Relaxed surfaces of HCO3K3 (R-3c)

Miller indices refer to the conventional cell with roughly a = 7.5 Å, c = 16.6 Å. A slab's termination, or an adsorbate's site, needn't be the most stable one. Unless it was free, the lattice is the bulk crystal's, which may come from another functional.

A (10-14) slab (8 C, 8 H, 24 K and 24 O atoms), relaxed in r2SCAN+rVV10:
64
Lattice="7.5008 0 0 0 10.1439 0 0 0 28.5598" pbc="T T F"
K 2.65 3.827 7.918
K 4.851 8.899 7.918
O 4.578 2.273 8.71
O 2.923 7.345 8.71
H 0.193 4.028 8.832
H 7.308 9.1 8.832
C 3.838 1.431 9.349
K 7.09 1.499 9.26
C 3.663 6.503 9.349
K 0.411 6.571 9.26
O 2.56 1.612 9.431
O 4.941 6.684 9.431
O 4.386 0.396 9.911
O 3.115 5.468 9.911
K 5.45 4.221 10.531
K 2.051 9.293 10.531
K 1.61 3.491 11.187
K 5.89 8.563 11.187
O 6.84 2.076 11.956
O 0.66 7.148 11.956
O 1.272 1.131 12.601
K 4.27 1.091 12.594
C 7.48 1.128 12.574
H 3.804 3.633 12.587
C 0.021 6.2 12.574
K 3.231 6.163 12.594
O 6.228 6.203 12.601
H 3.696 8.705 12.587
O 6.82 0.175 13.154
O 0.681 5.247 13.154
K 5.955 3.836 13.994
K 1.546 8.908 13.994
K 2.204 2.988 14.566
K 5.297 8.06 14.566
O 4.431 1.576 15.406
O 3.07 6.648 15.406
O 2.478 0.62 15.959
C 3.771 0.624 15.986
K 6.982 0.66 15.966
H 0.054 3.191 15.973
K 0.519 5.732 15.966
C 3.729 5.696 15.986
O 5.023 5.692 15.959
H 7.447 8.263 15.973
O 3.09 4.748 16.603
O 4.411 9.82 16.603
K 5.361 3.333 17.373
K 2.14 8.405 17.373
K 1.7 2.603 18.029
K 5.801 7.675 18.029
O 6.865 1.356 18.649
O 0.636 6.428 18.649
O 1.19 0.14 19.129
O 6.31 5.212 19.129
C 7.413 0.32 19.21
C 0.088 5.392 19.21
K 4.161 0.253 19.3
K 3.339 5.325 19.3
H 3.943 2.795 19.728
H 3.558 7.867 19.728
O 0.828 4.55 19.85
O 6.673 9.622 19.85
K 6.4 2.997 20.642
K 1.101 8.069 20.642

A (0001) slab (8 C, 8 H, 24 K and 24 O atoms), relaxed in r2SCAN+rVV10 with the first 30 atoms held:
64
Lattice="7.5008 0 0 0 12.9917 0 0 0 26.1211" pbc="T T F"
C 0 0 11.74
K 3.167 0 11.74
O 6.204 0 11.74
O 0.648 1.123 11.74
K 5.917 2.742 11.74
K 2.167 3.753 11.74
O 4.399 5.373 11.74
O 2.454 6.496 11.74
C 3.75 6.496 11.74
K 6.917 6.496 11.74
O 4.399 7.619 11.74
K 2.167 9.238 11.74
K 5.917 10.249 11.74
O 0.648 11.869 11.74
H 0 4.331 13.061
H 3.75 10.826 13.061
O 3.102 1.043 14.381
K 0.584 2.165 14.381
C 3.75 2.165 14.381
O 5.047 2.165 14.381
O 3.102 3.288 14.381
K 5.334 4.908 14.381
K 1.583 5.919 14.381
O 6.853 7.538 14.381
C 0 8.661 14.381
O 1.296 8.661 14.381
K 4.334 8.661 14.381
O 6.853 9.784 14.381
K 1.583 11.404 14.381
K 5.334 12.414 14.381
H 7.498 0.042 7.811
K 5.253 0.127 9
K 1.296 1.793 9.041
O 6.953 5.755 8.995
O 3.171 9.32 9.028
K 0.693 10.905 9.024
K 4.437 4.398 9.132
O 1.376 4.583 9.112
K 1.712 7.188 9.105
K 5.444 7.91 9.075
O 5.124 10.435 9.132
C 0.083 4.633 9.184
C 3.836 10.417 9.245
O 6.91 3.576 9.477
O 3.207 11.48 9.609
H 3.755 2.142 10.127
H 0.034 8.656 10.365
H 3.717 6.501 15.756
H 7.496 0.023 15.994
O 0.543 3.677 16.512
O 4.341 11.581 16.644
C 7.416 4.74 16.876
C 3.667 10.524 16.937
O 6.128 4.722 16.989
K 5.807 7.247 17.046
K 2.038 7.969 17.016
O 2.374 10.574 17.009
K 6.814 10.759 16.989
K 2.455 0.372 17.08
K 5.998 2.038 17.121
K 3.058 4.252 17.098
O 0.579 5.837 17.094
O 4.298 9.402 17.126
H 3.753 2.123 18.31

A (01-15) slab (8 C, 8 H, 24 K and 24 O atoms), relaxed in r2SCAN+rVV10 with the first 24 atoms held:
64
Lattice="7.5008 0 0 3.7504 12.0456 0 0 0 27.2213" pbc="T T F"
K 5.334 2.375 11.608
K 3.167 7.943 11.83
O 6.204 7.943 11.83
C 7.501 7.943 11.83
K 1.583 1.466 12.051
O 8.149 6.934 12.322
H 7.501 3.472 12.542
O 6.853 0.01 12.762
K 5.917 5.478 13.032
C 3.75 11.047 13.254
O 5.047 11.047 13.254
K 8.084 11.047 13.254
K 2.167 4.57 13.475
O 10.603 10.038 13.746
H 3.75 6.576 13.966
O 4.399 3.114 14.185
K 5.334 8.582 14.456
O 2.454 2.105 14.678
C 3.75 2.105 14.678
K 6.917 2.105 14.678
K 9.084 7.673 14.899
O 4.399 1.096 15.17
H 7.501 9.68 15.389
O 6.853 6.218 15.609
K 6.145 3.947 7.757
H 7.344 6.252 7.987
O 8.161 2.676 8.633
K 9.203 7.739 8.905
O 6.238 1.583 9.008
K 3.13 1.827 8.973
C 7.534 1.63 9.074
K 5.42 7.22 9.389
H 3.755 9.198 9.407
O 0.706 0.659 9.593
O 3.17 5.879 9.991
O 5.06 4.678 10.101
C 3.782 4.783 10.309
K 9.812 11.255 10.296
K 8.155 4.773 10.357
K 5.745 10.47 10.745
O 3.128 3.799 10.824
H 3.762 0.3 10.906
O 8.137 8.915 11.239
C 7.547 5.216 16.063
O 8.843 5.312 16.141
K 5.878 11.679 16.087
K 4.447 5.176 16.201
O 6.958 4.131 16.427
K 9.465 11.029 16.457
O 4.284 9.64 16.867
H 7.442 0.911 16.964
C 3.657 8.559 17.204
K 1.733 2.775 17.347
O 9.87 8.561 17.338
O 4.323 7.472 17.394
K 6.842 8.411 17.609
K 5.266 2.193 18.018
O 3.019 0.742 18.392
H 3.653 4.173 18.497
K 2.322 6.269 18.594
C 7.444 11.723 18.739
O 6.807 10.609 18.853
O 8.721 11.793 18.899
K 4.226 11.34 19.012
